Relaxed point defects in Sc5Sn4 (Pnma)

Each is one defect in a periodic cell, named by the atoms that it adds and removes. Nearby atoms may have rearranged, and its site needn't be the most stable one. Unless it was free, the lattice is the bulk crystal's, which may come from another functional.

One Sc vacancy (Sc39Sn32), relaxed in r2SCAN:
71
Lattice="-7.6061 0 7.6952 0 0 15.3905 -15.2122 14.593 15.3905" pbc="T T T"
Sn -2.256 0.594 3.552
Sc -3.627 1.402 6.302
Sc -6.14 3.66 7.736
Sn -6.057 0.62 7.978
Sc -8.681 1.837 8.91
Sc -8.632 5.474 8.927
Sc -4.828 1.815 10.309
Sn -7.179 3.623 10.635
Sn -9.846 6.693 11.244
Sn -2.222 0.584 11.252
Sc -9.96 3.654 11.48
Sn -5.07 3.645 12.729
Sc -10.414 9.079 12.792
Sc -7.426 1.384 12.921
Sc -7.422 5.867 12.878
Sc -3.621 1.399 13.996
Sc -11.193 5.887 14.019
Sn -8.88 3.636 14.189
Sn -11.837 10.933 14.502
Sn -9.044 7.911 15.108
Sc -6.164 3.648 15.424
Sn -6.039 0.596 15.675
Sn -13.628 6.716 15.683
Sn -10.98 3.653 16.298
Sc -8.649 1.817 16.619
Sc -8.657 5.474 16.614
Sn -13.952 10.943 16.583
Sc -11.551 8.694 16.776
Sc -15.323 8.63 17.834
Sc -15.387 13.245 17.791
Sc -4.854 1.84 17.995
Sc -12.505 5.479 18.014
Sn -17.642 10.943 18.111
Sn -7.18 3.671 18.329
Sn -9.939 6.708 18.938
Sc -9.952 3.645 19.182
Sc -12.873 10.946 19.294
Sn -12.894 7.95 19.709
Sn -15.545 10.582 20.257
Sn -5.073 3.681 20.408
Sc -10.314 9.15 20.481
Sc -17.887 12.719 20.48
Sc -7.398 1.407 20.6
Sc -7.473 5.938 20.632
Sc -11.263 5.934 21.705
Sc -14.189 12.761 21.832
Sn -8.874 3.655 21.887
Sn -11.898 10.932 22.183
Sn -9.181 7.901 22.813
Sn -16.778 13.977 22.8
Sc -16.66 10.916 23.046
Sn -13.774 6.812 23.272
Sn -11.002 3.703 23.973
Sn -13.911 10.91 24.248
Sc -11.571 8.731 24.504
Sc -19.209 13.208 24.471
Sc -15.35 13.188 25.536
Sc -12.505 5.543 25.643
Sc -15.405 8.711 25.585
Sn -17.754 10.969 25.749
Sc -12.858 10.963 26.979
Sn -13.003 7.903 27.238
Sn -20.627 13.984 27.199
Sn -15.639 10.991 27.833
Sc -18.027 12.775 28.18
Sc -14.187 9.134 29.55
Sc -14.156 12.783 29.562
Sn -16.787 13.988 30.485
Sc -16.698 10.938 30.729
Sc -19.21 13.17 32.168
Sn -20.519 13.991 34.93

One Sn vacancy (Sc40Sn31), relaxed in r2SCAN:
71
Lattice="-7.6061 0 7.6952 0 0 15.3905 -15.2122 14.593 15.3905" pbc="T T T"
Sn -2.062 0.682 3.568
Sc -3.549 1.424 6.302
Sc -6.106 3.648 7.634
Sn -6 0.631 7.928
Sc -8.561 1.839 8.845
Sc -8.561 5.457 8.845
Sc -5.049 1.895 10.318
Sn -2.341 0.626 11.246
Sn -9.668 6.615 11.264
Sc -9.711 3.648 11.447
Sn -5.267 3.648 12.667
Sc -10.384 9.064 12.743
Sc -7.411 1.276 13.135
Sc -7.411 6.02 13.135
Sc -3.628 1.464 13.994
Sc -11.156 5.873 13.997
Sn -8.813 3.648 14.228
Sn -11.871 10.945 14.454
Sn -9.201 7.904 15.122
Sc -6.085 3.648 15.473
Sn -13.606 6.666 15.624
Sn -5.993 0.595 15.728
Sn -10.981 3.648 16.297
Sc -8.625 1.828 16.642
Sc -8.625 5.468 16.642
Sn -13.966 10.945 16.567
Sc -11.631 8.68 16.768
Sc -15.394 8.682 17.833
Sc -15.394 13.207 17.833
Sc -4.739 1.801 18.032
Sc -12.655 5.402 18.013
Sn -17.758 10.945 18.059
Sn -7.124 3.648 18.346
Sn -9.947 6.67 18.941
Sc -9.996 3.648 19.148
Sc -12.907 10.945 19.293
Sn -12.991 7.893 19.533
Sn -15.678 10.945 20.154
Sn -4.956 3.648 20.37
Sc -17.99 12.826 20.438
Sc -10.404 9.123 20.473
Sc -7.421 1.395 20.56
Sc -7.421 5.901 20.56
Sc -11.234 5.833 21.689
Sn -8.85 3.648 21.829
Sc -14.202 9.121 21.884
Sc -14.202 12.768 21.884
Sn -11.882 10.945 22.188
Sn -9.218 7.885 22.796
Sn -16.807 13.986 22.818
Sc -16.718 10.945 23.04
Sn -13.599 6.701 23.423
Sn -10.891 3.648 24.007
Sn -14.007 10.945 24.295
Sc -11.631 8.739 24.458
Sc -19.237 13.21 24.464
Sc -15.469 8.704 25.575
Sc -15.469 13.185 25.575
Sc -12.346 5.496 25.727
Sn -17.807 10.945 25.744
Sc -12.901 10.945 26.988
Sn -12.995 7.898 27.21
Sn -20.598 13.997 27.228
Sn -15.687 10.945 27.837
Sc -18.01 12.767 28.168
Sc -14.215 9.11 29.547
Sc -14.215 12.779 29.547
Sn -16.824 14.005 30.492
Sc -16.708 10.945 30.731
Sc -19.238 13.151 32.154
Sn -20.601 13.992 34.905
